Relaxed point defects in TiMnN2 (R-3m)

Each is one defect in a periodic cell, named by the atoms that it adds and removes. Nearby atoms may have rearranged, and its site needn't be the most stable one. Unless it was free, the lattice is the bulk crystal's, which may come from another functional.

One N vacancy (Mn24N47Ti24, net moment 0.4 μB), relaxed in r2SCAN:
95
Lattice="0 -10.3537 0.0054 8.9779 5.1768 -0.0027 0 3.4462 9.8166" pbc="T T T"
N 1.462 -7.826 0.009
N 0 -5.177 0.003
N 3.002 -5.177 0.003
N 6.068 -5.177 0.003
N 4.489 -2.588 0.001
N 7.516 -2.649 0.006
N 2.91 0 0
N 5.976 0 0
N 4.489 2.588 -0.001
Mn 0 -8.635 1.242
Mn 1.498 -6.069 1.202
Mn 4.49 -6.067 1.206
Mn 0 -3.469 1.196
Mn 2.993 -3.472 1.206
Mn 5.997 -3.48 1.198
Mn 1.503 -0.89 1.227
Mn 4.488 -0.89 1.203
Mn 7.48 -0.892 1.2
Mn 2.98 1.697 1.195
Mn 5.985 1.705 1.204
Mn 7.475 4.287 1.224
N 0 -6.916 2.495
N 2.982 -6.921 2.513
N 1.498 -4.313 2.509
N 4.499 -4.333 2.506
N 7.499 -4.336 2.47
N 0 -1.719 2.475
N 3.007 -1.747 2.514
N 5.996 -1.744 2.51
N 1.479 0.841 2.467
N 4.479 0.844 2.504
N 7.48 0.864 2.506
N 5.97 3.43 2.512
Ti 1.497 -7.757 3.7
Ti 0 -5.167 3.691
Ti 2.991 -5.172 3.694
Ti 5.984 -5.17 3.698
Ti 1.498 -2.582 3.697
Ti 4.493 -2.584 3.694
Ti 7.481 -2.58 3.698
Ti 0 0.008 3.695
Ti 2.994 0.007 3.695
Ti 5.987 0.005 3.692
Ti 4.485 2.593 3.691
Ti 7.479 2.594 3.694
N 1.493 -6.043 4.911
N 0 -3.454 4.911
N 2.994 -3.454 4.911
N 5.989 -3.454 4.911
N 1.493 -0.865 4.911
N 4.489 -0.865 4.91
N 7.484 -0.866 4.908
N 0 1.723 4.908
N 2.989 1.723 4.908
N 5.984 1.723 4.908
N 4.489 4.311 4.907
N 7.484 4.312 4.908
Ti 0 -6.915 6.127
Ti 1.498 -4.325 6.125
Ti 4.493 -4.324 6.128
Ti 0 -1.74 6.131
Ti 2.991 -1.735 6.128
Ti 5.984 -1.737 6.124
Ti 1.497 0.85 6.122
Ti 4.485 0.853 6.126
Ti 7.479 0.852 6.122
Ti 2.994 3.44 6.121
Ti 5.987 3.442 6.125
Ti 7.481 6.026 6.119
N 0 -5.189 7.347
N 3.007 -5.161 7.308
N 1.498 -2.594 7.313
N 4.499 -2.575 7.315
N 0 0.009 7.326
N 2.982 0.013 7.309
N 5.97 0.016 7.305
N 1.479 2.605 7.35
N 4.479 2.602 7.313
N 7.48 2.583 7.311
N 5.996 5.19 7.306
N 7.499 -2.572 7.352
Mn 1.503 -6.018 8.595
Mn 0 -3.438 8.626
Mn 2.993 -3.435 8.615
Mn 5.997 -3.427 8.624
Mn 1.498 -0.838 8.62
Mn 4.49 -0.841 8.616
Mn 7.475 -0.841 8.592
Mn 0 1.727 8.58
Mn 2.98 1.75 8.622
Mn 5.985 1.741 8.613
Mn 4.488 4.336 8.613
Mn 7.48 4.338 8.617
N 1.462 0.919 9.813
N 7.516 6.096 9.811
